Relaxed structures from a DFT study of these cases:
- off-center Pt on Ti's site in TiSi2 (Cmcm)
- Pt on Si's site in TiSi2 (Cmcm)

They can include metastable forms and reference structures, such as a clean host or a free molecule. Learned potentials proposed many of the starting structures, and made any amorphous part.

A periodic cell (PtSi144Ti71), relaxed in r2SCAN:
216
Lattice="-10.5825 0 -10.6963 10.5825 0 -10.6963 10.5825 -13.5139 0" pbc="T T T"
Ti 7.057 -12.123 -18.719
Ti 10.583 -12.121 -18.72
Si 8.818 -10.132 -18.72
Si 3.507 -7.564 -18.749
Si 7.052 -7.541 -18.72
Ti 5.29 -5.351 -18.72
Si 0 -3.389 -18.698
Si 3.643 -3.227 -18.691
Si -1.765 -0.805 -18.723
Si 1.768 -0.788 -18.702
Pt 2.02 -4.921 -18.17
Si 8.815 -12.728 -16.937
Si 12.345 -12.702 -16.934
Si 7.052 -10.142 -16.936
Si 10.581 -10.14 -16.936
Ti 5.295 -8.165 -16.94
Ti 8.816 -8.154 -16.939
Si 3.616 -6.054 -16.874
Si 7.054 -5.967 -16.94
Si 5.317 -3.377 -16.913
Ti -0.015 -1.374 -16.925
Ti 3.557 -1.334 -16.902
Si 1.779 -3.144 -16.724
Ti 3.524 -12.121 -15.155
Ti 7.051 -12.124 -15.154
Ti 10.579 -12.116 -15.151
Si 5.289 -10.137 -15.154
Si 8.816 -10.135 -15.154
Si 10.58 -7.553 -15.158
Si 0.007 -7.508 -15.173
Si 7.052 -7.543 -15.155
Ti -1.751 -5.363 -15.163
Ti 8.814 -5.363 -15.163
Si -3.526 -3.373 -15.155
Si -5.292 -0.79 -15.156
Ti 14.114 -12.112 -15.147
Si 12.345 -10.127 -15.148
Si 3.518 -7.584 -15.129
Ti 5.309 -5.356 -15.132
Ti 1.782 -5.341 -15.119
Si -0.024 -3.368 -15.123
Si 3.57 -3.36 -15.105
Si 7.069 -3.362 -15.142
Si -1.773 -0.784 -15.145
Si 5.312 -0.773 -15.136
Si 1.762 -0.749 -15.136
Si 5.286 -12.728 -13.372
Si 8.814 -12.721 -13.368
Si 12.346 -12.7 -13.358
Si 15.881 -12.71 -13.363
Si 3.521 -10.146 -13.373
Si 7.05 -10.147 -13.374
Si 10.58 -10.139 -13.367
Si 14.11 -10.135 -13.366
Ti 1.756 -8.153 -13.366
Ti 5.289 -8.16 -13.368
Ti 8.811 -8.158 -13.379
Ti 12.343 -8.148 -13.368
Si 0.006 -5.961 -13.369
Si 3.529 -5.971 -13.364
Si 7.058 -5.971 -13.368
Si 10.567 -5.977 -13.387
Si -1.773 -3.382 -13.36
Si 8.827 -3.385 -13.366
Ti -3.532 -1.396 -13.368
Ti -0.006 -1.386 -13.359
Ti 3.537 -1.379 -13.354
Ti 7.065 -1.388 -13.362
Si 1.766 -3.369 -13.349
Si 5.31 -3.372 -13.346
Ti 0.003 -12.124 -11.585
Ti 3.522 -12.127 -11.587
Ti 7.049 -12.126 -11.592
Ti 10.578 -12.123 -11.587
Ti 14.113 -12.119 -11.586
Ti 17.644 -12.119 -11.587
Si -1.761 -10.131 -11.589
Si 1.762 -10.133 -11.588
Si 5.286 -10.138 -11.59
Si 8.812 -10.136 -11.593
Si 12.342 -10.127 -11.58
Si 15.875 -10.128 -11.59
Si 7.048 -7.558 -11.596
Si -3.524 -7.546 -11.592
Si -0.001 -7.542 -11.588
Si 3.523 -7.546 -11.586
Si 10.56 -7.519 -11.587
Si 14.114 -7.516 -11.583
Ti -5.302 -5.375 -11.589
Ti -1.766 -5.363 -11.586
Ti 1.765 -5.361 -11.576
Ti 5.291 -5.365 -11.584
Ti 8.81 -5.38 -11.604
Ti 12.335 -5.369 -11.628
Si -3.532 -3.378 -11.587
Si -0.001 -3.371 -11.581
Si 3.53 -3.37 -11.578
Si 7.066 -3.375 -11.578
Si 10.583 -3.382 -11.595
Si -8.824 -0.814 -11.59
Si -5.296 -0.791 -11.588
Si -1.768 -0.787 -11.586
Si 1.764 -0.781 -11.585
Si 5.298 -0.782 -11.584
Si 8.829 -0.794 -11.584
Si 1.762 -12.741 -9.806
Si 5.29 -12.724 -9.807
Si 8.815 -12.724 -9.806
Si 12.346 -12.72 -9.805
Si 15.877 -12.723 -9.804
Si 19.405 -12.734 -9.802
Si 0 -10.142 -9.805
Si 3.524 -10.144 -9.805
Si 7.05 -10.145 -9.811
Si 10.569 -10.146 -9.807
Si 14.114 -10.142 -9.807
Si 17.638 -10.138 -9.81
Ti -1.764 -8.151 -9.806
Ti 1.762 -8.152 -9.804
Ti 5.285 -8.157 -9.807
Ti 8.794 -8.173 -9.814
Ti 12.336 -8.173 -9.843
Ti 15.88 -8.158 -9.811
Si -3.541 -5.969 -9.806
Si -0.001 -5.968 -9.803
Si 3.529 -5.969 -9.802
Si 7.054 -5.985 -9.814
Si 10.645 -5.933 -9.793
Si 13.987 -5.935 -9.764
Si 12.349 -3.482 -9.78
Si -5.294 -3.393 -9.815
Si -1.766 -3.382 -9.804
Si 1.764 -3.38 -9.8
Si 5.295 -3.382 -9.802
Si 8.828 -3.401 -9.805
Ti -7.068 -1.414 -9.806
Ti -3.527 -1.393 -9.81
Ti -0.001 -1.392 -9.804
Ti 3.53 -1.392 -9.803
Ti 7.054 -1.393 -9.808
Ti 10.599 -1.432 -9.793
Si 10.581 -7.531 -8.066
Ti 3.527 -12.119 -8.023
Ti 7.054 -12.122 -8.022
Ti 10.581 -12.129 -8.025
Ti 14.111 -12.128 -8.025
Si 1.762 -10.133 -8.023
Si 5.29 -10.133 -8.022
Si 8.816 -10.139 -8.028
Si 12.343 -10.138 -8.033
Si 15.872 -10.139 -8.031
Si 7.052 -7.556 -8.026
Si -0.002 -7.545 -8.023
Si 3.527 -7.545 -8.022
Ti -1.763 -5.362 -8.025
Ti 1.764 -5.362 -8.021
Ti 5.297 -5.364 -8.023
Ti 8.802 -5.374 -8.042
Si -3.527 -3.371 -8.025
Si 0 -3.373 -8.023
Si 3.532 -3.374 -8.022
Si 7.068 -3.376 -8.027
Si -5.282 -0.776 -8.023
Si -1.764 -0.786 -8.023
Si 1.764 -0.787 -8.024
Si 5.293 -0.789 -8.024
Si 10.58 -10.14 -6.25
Si 14.109 -10.147 -6.25
Ti 8.817 -8.158 -6.251
Si 10.614 -5.95 -6.293
Si 5.3 -12.711 -6.233
Si 8.821 -12.721 -6.241
Si 12.345 -12.723 -6.241
Si 15.873 -12.728 -6.241
Si 3.528 -10.139 -6.238
Si 7.059 -10.136 -6.237
Ti 1.763 -8.152 -6.24
Ti 5.29 -8.153 -6.241
Ti 12.343 -8.164 -6.246
Si 0 -5.971 -6.24
Si 3.529 -5.971 -6.239
Si 7.061 -5.977 -6.243
Si -1.761 -3.381 -6.243
Si 1.765 -3.382 -6.241
Si 5.294 -3.383 -6.243
Si 8.817 -3.391 -6.242
Ti -3.52 -1.386 -6.235
Ti 0 -1.393 -6.242
Ti 3.529 -1.395 -6.242
Ti 7.053 -1.394 -6.239
Ti 7.062 -12.116 -4.453
Ti 10.583 -12.122 -4.458
Si 5.293 -10.129 -4.454
Si 8.822 -10.127 -4.46
Si 12.341 -10.13 -4.469
Si 3.527 -7.55 -4.459
Si 7.06 -7.547 -4.458
Ti 1.763 -5.361 -4.453
Ti 5.298 -5.365 -4.465
Si 0 -3.372 -4.462
Si 3.529 -3.373 -4.462
Si -1.76 -0.781 -4.458
Si 1.764 -0.789 -4.462
Si 8.824 -12.725 -2.67
Si 12.344 -12.737 -2.672
Si 7.06 -10.138 -2.675
Si 10.584 -10.141 -2.68
Ti 5.295 -8.15 -2.678
Ti 8.825 -8.149 -2.679
Si 3.535 -5.973 -2.685
Si 7.057 -5.964 -2.676
Si 1.762 -3.376 -2.674
Si 5.287 -3.388 -2.674
Ti -0.002 -1.392 -2.682
Ti 3.528 -1.394 -2.681
Si 3.525 -3.38 -0.902

A periodic cell (PtSi143Ti72), relaxed in r2SCAN:
216
Lattice="-10.5825 0 -10.6963 10.5825 0 -10.6963 10.5825 -13.5139 0" pbc="T T T"
Si 1.764 -3.33 -20.49
Ti 7.051 -12.116 -18.719
Ti 10.533 -12.09 -18.719
Si 5.286 -10.123 -18.719
Si 8.807 -10.124 -18.719
Si 3.525 -7.526 -18.719
Si 7.051 -7.541 -18.719
Ti 5.292 -5.364 -18.719
Ti 1.764 -5.348 -18.719
Si 0.018 -3.305 -18.719
Si 3.51 -3.305 -18.719
Si -1.742 -0.793 -18.719
Pt 1.764 -0.828 -18.719
Si 12.346 -12.8 -16.956
Si 8.811 -12.737 -16.929
Si 7.05 -10.136 -16.936
Si 10.576 -10.149 -16.943
Ti 5.287 -8.146 -16.936
Ti 8.814 -8.145 -16.933
Si 7.052 -5.967 -16.935
Si 3.52 -5.947 -16.935
Si -1.765 -3.382 -16.929
Si 5.293 -3.382 -16.929
Si 1.764 -3.33 -16.947
Ti 3.598 -1.404 -16.85
Ti -0.071 -1.404 -16.85
Ti 3.527 -12.118 -15.157
Ti 7.05 -12.115 -15.152
Ti 10.583 -12.124 -15.152
Ti 14.109 -12.124 -15.152
Si 1.764 -10.127 -15.153
Si 5.288 -10.126 -15.153
Si 8.82 -10.131 -15.155
Si 12.346 -10.137 -15.16
Si 10.584 -7.554 -15.154
Si 0.002 -7.536 -15.156
Si 3.525 -7.536 -15.156
Si 7.054 -7.546 -15.153
Ti 8.819 -5.369 -15.157
Si 7.056 -3.381 -15.154
Si -5.29 -0.785 -15.157
Ti -1.766 -5.374 -15.147
Ti 1.764 -5.369 -15.141
Ti 5.294 -5.374 -15.147
Si -0.003 -3.376 -15.145
Si 3.531 -3.376 -15.145
Si -1.789 -0.789 -15.13
Si 1.764 -0.787 -15.133
Si 5.317 -0.789 -15.13
Si 5.292 -12.719 -13.374
Si 8.818 -12.719 -13.367
Si 12.346 -12.726 -13.361
Si 15.875 -12.719 -13.367
Si 3.525 -10.143 -13.364
Si 7.055 -10.138 -13.37
Si 10.585 -10.143 -13.376
Si 14.108 -10.143 -13.376
Ti 1.764 -8.151 -13.372
Ti 5.291 -8.15 -13.371
Ti 8.819 -8.15 -13.37
Ti 12.346 -8.151 -13.369
Si 0 -5.971 -13.364
Si 3.527 -5.971 -13.364
Si 7.055 -5.97 -13.37
Si 10.583 -5.971 -13.377
Si -1.764 -3.391 -13.366
Si 1.764 -3.386 -13.367
Si 5.292 -3.391 -13.366
Si 8.818 -3.391 -13.374
Ti -3.528 -1.4 -13.37
Ti -0.005 -1.397 -13.356
Ti 3.532 -1.397 -13.356
Ti 7.055 -1.4 -13.37
Ti 0.001 -12.124 -11.588
Ti 3.527 -12.124 -11.588
Ti 7.061 -12.115 -11.589
Ti 10.583 -12.118 -11.584
Ti 14.109 -12.118 -11.584
Ti 17.632 -12.115 -11.589
Si -1.763 -10.131 -11.586
Si 1.764 -10.137 -11.581
Si 5.29 -10.131 -11.586
Si 8.822 -10.126 -11.588
Si 12.346 -10.127 -11.588
Si 15.871 -10.126 -11.588
Si 0.001 -7.554 -11.587
Si 3.526 -7.554 -11.587
Si -3.529 -7.546 -11.588
Si 7.056 -7.546 -11.588
Si 10.585 -7.536 -11.585
Si 14.108 -7.536 -11.585
Ti -5.289 -5.374 -11.594
Ti -1.764 -5.369 -11.584
Ti 1.764 -5.368 -11.581
Ti 5.291 -5.369 -11.584
Ti 8.816 -5.374 -11.594
Ti 12.346 -5.369 -11.599
Si -3.527 -3.381 -11.586
Si 0.001 -3.379 -11.585
Si 3.527 -3.379 -11.585
Si 7.054 -3.381 -11.586
Si 10.579 -3.376 -11.596
Si -8.819 -0.787 -11.607
Si -5.266 -0.789 -11.611
Si -1.765 -0.785 -11.584
Si 1.764 -0.787 -11.579
Si 5.292 -0.785 -11.584
Si 8.793 -0.789 -11.611
Ti -6.984 -1.404 -9.891
Ti 10.512 -1.404 -9.891
Si 1.764 -12.8 -9.784
Si 5.299 -12.737 -9.812
Si 8.821 -12.724 -9.803
Si 12.346 -12.724 -9.801
Si 15.872 -12.724 -9.803
Si 19.393 -12.737 -9.812
Si -0.006 -10.149 -9.797
Si 3.534 -10.149 -9.797
Si 7.06 -10.136 -9.804
Si 10.584 -10.134 -9.805
Si 14.108 -10.134 -9.805
Si 17.632 -10.136 -9.804
Ti 1.764 -8.154 -9.803
Ti -1.768 -8.145 -9.807
Ti 5.296 -8.145 -9.807
Ti 8.823 -8.146 -9.805
Ti 12.346 -8.147 -9.803
Ti 15.87 -8.146 -9.805
Si -3.53 -5.967 -9.806
Si 0 -5.979 -9.802
Si 3.527 -5.979 -9.802
Si 7.058 -5.967 -9.806
Si 10.59 -5.947 -9.806
Si 14.103 -5.947 -9.806
Si -5.29 -3.382 -9.812
Si -1.765 -3.387 -9.803
Si 1.764 -3.387 -9.803
Si 5.293 -3.387 -9.803
Si 8.817 -3.382 -9.812
Ti -3.524 -1.396 -9.803
Ti -0.002 -1.397 -9.803
Ti 3.529 -1.397 -9.803
Ti 7.051 -1.396 -9.803
Ti 3.577 -12.09 -8.022
Ti 7.059 -12.116 -8.022
Ti 10.583 -12.117 -8.022
Ti 14.11 -12.117 -8.022
Si 1.764 -10.166 -8.022
Si 5.303 -10.124 -8.022
Si 8.824 -10.123 -8.022
Si 12.346 -10.124 -8.022
Si -0.002 -7.56 -8.022
Si 3.529 -7.56 -8.022
Si 7.059 -7.541 -8.022
Si 10.585 -7.526 -8.022
Ti -1.764 -5.368 -8.022
Ti 1.764 -5.369 -8.022
Ti 5.292 -5.368 -8.022
Ti 8.818 -5.364 -8.022
Si -3.532 -3.378 -8.022
Si -0.001 -3.379 -8.022
Si 3.529 -3.379 -8.022
Si 7.059 -3.378 -8.022
Si -5.313 -0.793 -8.022
Si -1.762 -0.784 -8.022
Si 1.764 -0.788 -8.022
Si 5.29 -0.784 -8.022
Si 5.299 -12.737 -6.232
Si 8.821 -12.724 -6.241
Si 12.346 -12.724 -6.243
Si 15.872 -12.724 -6.241
Si 3.534 -10.149 -6.247
Si 7.06 -10.136 -6.24
Si 10.584 -10.134 -6.239
Si 14.108 -10.134 -6.239
Ti 1.764 -8.154 -6.241
Ti 5.296 -8.145 -6.237
Ti 8.823 -8.146 -6.24
Ti 12.346 -8.147 -6.241
Si 0 -5.979 -6.242
Si 3.527 -5.979 -6.242
Si 7.058 -5.967 -6.239
Si 10.59 -5.947 -6.239
Si -1.765 -3.387 -6.241
Si 1.764 -3.387 -6.242
Si 5.293 -3.387 -6.241
Ti -3.524 -1.396 -6.242
Ti -0.002 -1.397 -6.242
Ti 3.529 -1.397 -6.242
Ti 7.051 -1.396 -6.242
Ti 7.061 -12.115 -4.456
Ti 10.583 -12.118 -4.46
Si 5.29 -10.131 -4.459
Si 8.822 -10.126 -4.456
Si 3.526 -7.554 -4.458
Si 7.056 -7.546 -4.456
Ti 1.764 -5.368 -4.463
Ti 5.291 -5.369 -4.461
Si 0.001 -3.379 -4.46
Si 3.527 -3.379 -4.46
Si 7.054 -3.381 -4.458
Si -1.765 -0.785 -4.461
Si 1.764 -0.787 -4.466
Si 8.818 -12.719 -2.678
Si 12.346 -12.726 -2.684
Si 7.055 -10.138 -2.674
Si 10.585 -10.143 -2.668
Ti 5.291 -8.15 -2.673
Ti 8.819 -8.15 -2.675
Si 3.527 -5.971 -2.68
Si 7.055 -5.97 -2.674
Si 1.764 -3.386 -2.678
Si 5.292 -3.391 -2.678
Ti -0.005 -1.397 -2.689
Ti 3.532 -1.397 -2.689
Si 3.531 -3.376 -0.899

A periodic cell (PtSi143Ti72), relaxed in r2SCAN:
216
Lattice="-10.5825 0 -10.6963 10.5825 0 -10.6963 10.5825 -13.5139 0" pbc="T T T"
Si 1.793 -3.386 -20.475
Ti 7.053 -12.119 -18.719
Ti 10.578 -12.122 -18.719
Si 5.291 -10.123 -18.719
Si 8.82 -10.136 -18.719
Si 3.528 -7.483 -18.719
Si 7.068 -7.544 -18.719
Ti 1.699 -5.419 -18.719
Ti 5.356 -5.419 -18.719
Pt 3.528 -3.315 -18.719
Si 1.821 -0.911 -18.719
Si -1.761 -0.788 -18.719
Si 12.344 -12.769 -16.954
Si 3.528 -5.873 -16.95
Si 1.793 -3.386 -16.962
Si 5.262 -3.386 -16.962
Si 8.818 -12.726 -16.936
Si 7.057 -10.138 -16.936
Si 10.586 -10.146 -16.937
Ti 8.826 -8.156 -16.936
Ti 5.294 -8.149 -16.937
Si 7.068 -5.971 -16.93
Ti -0.007 -1.394 -16.933
Ti 3.528 -1.331 -16.829
Ti 3.528 -12.117 -15.156
Ti 7.055 -12.118 -15.155
Ti 10.583 -12.12 -15.154
Si 1.764 -10.124 -15.16
Si 5.291 -10.124 -15.16
Si 8.82 -10.133 -15.153
Si 12.347 -10.132 -15.153
Si -0.003 -7.548 -15.153
Si 3.528 -7.513 -15.175
Si 7.058 -7.548 -15.153
Si 10.586 -7.549 -15.151
Ti -1.769 -5.366 -15.15
Ti 8.824 -5.366 -15.15
Si -3.527 -3.375 -15.154
Si 0.011 -3.374 -15.165
Si 7.044 -3.374 -15.165
Si -5.29 -0.782 -15.155
Si -1.763 -0.786 -15.154
Ti 14.11 -12.115 -15.148
Ti 1.758 -5.367 -15.14
Ti 5.297 -5.367 -15.14
Si 3.528 -3.369 -15.144
Si 1.748 -0.781 -15.131
Si 5.307 -0.781 -15.131
Si 5.293 -12.712 -13.376
Si 8.819 -12.723 -13.37
Si 12.345 -12.712 -13.365
Si 15.875 -12.712 -13.365
Si 3.528 -10.141 -13.369
Si 7.054 -10.14 -13.371
Si 10.584 -10.14 -13.37
Si 14.11 -10.141 -13.372
Ti 8.819 -8.154 -13.37
Ti 1.766 -8.149 -13.376
Ti 5.289 -8.149 -13.376
Ti 12.349 -8.149 -13.364
Si -0.001 -5.971 -13.369
Si 3.528 -5.97 -13.368
Si 7.056 -5.971 -13.369
Si 10.581 -5.971 -13.372
Si -1.764 -3.384 -13.37
Si 1.763 -3.384 -13.368
Si 5.292 -3.384 -13.368
Si 8.819 -3.384 -13.37
Ti -3.522 -1.392 -13.378
Ti -0.006 -1.392 -13.363
Ti 3.528 -1.388 -13.357
Ti 7.061 -1.392 -13.363
Ti 0 -12.12 -11.587
Ti 3.528 -12.115 -11.593
Ti 7.055 -12.12 -11.587
Ti 10.582 -12.118 -11.586
Ti 14.11 -12.117 -11.584
Ti 17.638 -12.118 -11.586
Si -1.763 -10.133 -11.588
Si 1.764 -10.132 -11.588
Si 5.291 -10.132 -11.588
Si 8.818 -10.133 -11.588
Si 12.347 -10.124 -11.581
Si 15.874 -10.124 -11.581
Si 3.528 -7.551 -11.59
Si -3.524 -7.548 -11.588
Si 0.004 -7.549 -11.59
Si 7.051 -7.549 -11.59
Si 10.579 -7.548 -11.588
Si 14.11 -7.513 -11.565
Ti -5.285 -5.367 -11.601
Ti -1.759 -5.366 -11.59
Ti 1.763 -5.365 -11.586
Ti 5.292 -5.365 -11.586
Ti 8.814 -5.366 -11.59
Ti 12.34 -5.367 -11.601
Si -3.538 -3.374 -11.576
Si -0.001 -3.375 -11.587
Si 3.528 -3.374 -11.586
Si 7.056 -3.375 -11.587
Si 10.593 -3.374 -11.576
Si -8.834 -0.781 -11.609
Si -5.276 -0.781 -11.609
Si -1.764 -0.786 -11.587
Si 1.762 -0.782 -11.586
Si 5.293 -0.782 -11.586
Si 8.819 -0.786 -11.587
Ti -7.055 -1.331 -9.912
Si 1.762 -12.769 -9.787
Si 5.293 -12.769 -9.787
Si 8.819 -12.726 -9.805
Si 12.347 -12.721 -9.803
Si 15.873 -12.721 -9.803
Si 19.401 -12.726 -9.805
Si 3.528 -10.153 -9.803
Si 0.003 -10.146 -9.804
Si 7.052 -10.146 -9.804
Si 10.581 -10.138 -9.804
Si 14.11 -10.13 -9.802
Si 17.639 -10.138 -9.804
Ti -1.757 -8.156 -9.805
Ti 1.766 -8.155 -9.805
Ti 5.289 -8.155 -9.805
Ti 8.812 -8.156 -9.805
Ti 12.343 -8.149 -9.804
Ti 15.877 -8.149 -9.804
Si -3.515 -5.971 -9.811
Si 0.004 -5.975 -9.805
Si 3.528 -5.976 -9.805
Si 7.051 -5.975 -9.805
Si 10.57 -5.971 -9.811
Si 14.11 -5.873 -9.791
Si -5.32 -3.386 -9.778
Si -1.763 -3.382 -9.804
Si 1.764 -3.383 -9.805
Si 5.291 -3.383 -9.805
Si 8.818 -3.382 -9.804
Ti -3.52 -1.394 -9.808
Ti 0.002 -1.393 -9.806
Ti 3.528 -1.392 -9.805
Ti 7.053 -1.393 -9.806
Ti 10.575 -1.394 -9.808
Ti 3.528 -12.134 -8.022
Ti 7.059 -12.122 -8.022
Ti 10.585 -12.119 -8.022
Ti 14.11 -12.117 -8.022
Si 1.763 -10.143 -8.022
Si 5.292 -10.143 -8.022
Si 8.817 -10.136 -8.022
Si 12.347 -10.123 -8.022
Si 0.006 -7.551 -8.022
Si 3.528 -7.552 -8.022
Si 7.049 -7.551 -8.022
Si 10.569 -7.544 -8.022
Ti -1.753 -5.369 -8.022
Ti 1.766 -5.365 -8.022
Ti 5.289 -5.365 -8.022
Ti 8.808 -5.369 -8.022
Si -3.529 -3.383 -8.022
Si 0.002 -3.374 -8.022
Si 3.528 -3.374 -8.022
Si 7.053 -3.374 -8.022
Si 10.584 -3.383 -8.022
Si -5.349 -0.911 -8.022
Si -1.766 -0.788 -8.022
Si 1.764 -0.785 -8.022
Si 5.291 -0.785 -8.022
Si 5.293 -12.769 -6.257
Si 8.819 -12.726 -6.24
Si 12.347 -12.721 -6.241
Si 15.873 -12.721 -6.241
Si 3.528 -10.153 -6.242
Si 7.052 -10.146 -6.241
Si 10.581 -10.138 -6.24
Si 14.11 -10.13 -6.242
Ti 1.766 -8.155 -6.239
Ti 5.289 -8.155 -6.239
Ti 8.812 -8.156 -6.239
Ti 12.343 -8.149 -6.241
Si 0.004 -5.975 -6.239
Si 3.528 -5.976 -6.239
Si 7.051 -5.975 -6.239
Si 10.57 -5.971 -6.233
Si -1.763 -3.382 -6.24
Si 1.764 -3.383 -6.24
Si 5.291 -3.383 -6.24
Si 8.818 -3.382 -6.24
Ti -3.52 -1.394 -6.237
Ti 0.002 -1.393 -6.239
Ti 3.528 -1.392 -6.239
Ti 7.053 -1.393 -6.239
Ti 7.055 -12.12 -4.458
Ti 10.582 -12.118 -4.459
Si 5.291 -10.132 -4.456
Si 8.818 -10.133 -4.457
Si 3.528 -7.551 -4.455
Si 7.051 -7.549 -4.455
Ti 1.763 -5.365 -4.459
Ti 5.292 -5.365 -4.459
Si -0.001 -3.375 -4.457
Si 3.528 -3.374 -4.459
Si -1.764 -0.786 -4.457
Si 1.762 -0.782 -4.459
Si 8.819 -12.723 -2.674
Si 12.345 -12.712 -2.679
Si 7.054 -10.14 -2.673
Si 10.584 -10.14 -2.675
Ti 8.819 -8.154 -2.674
Ti 5.289 -8.149 -2.668
Si 3.528 -5.97 -2.677
Si 7.056 -5.971 -2.675
Si 1.763 -3.384 -2.676
Si 5.292 -3.384 -2.676
Ti -0.006 -1.392 -2.682
Ti 3.528 -1.388 -2.688
Si 3.528 -3.369 -0.9
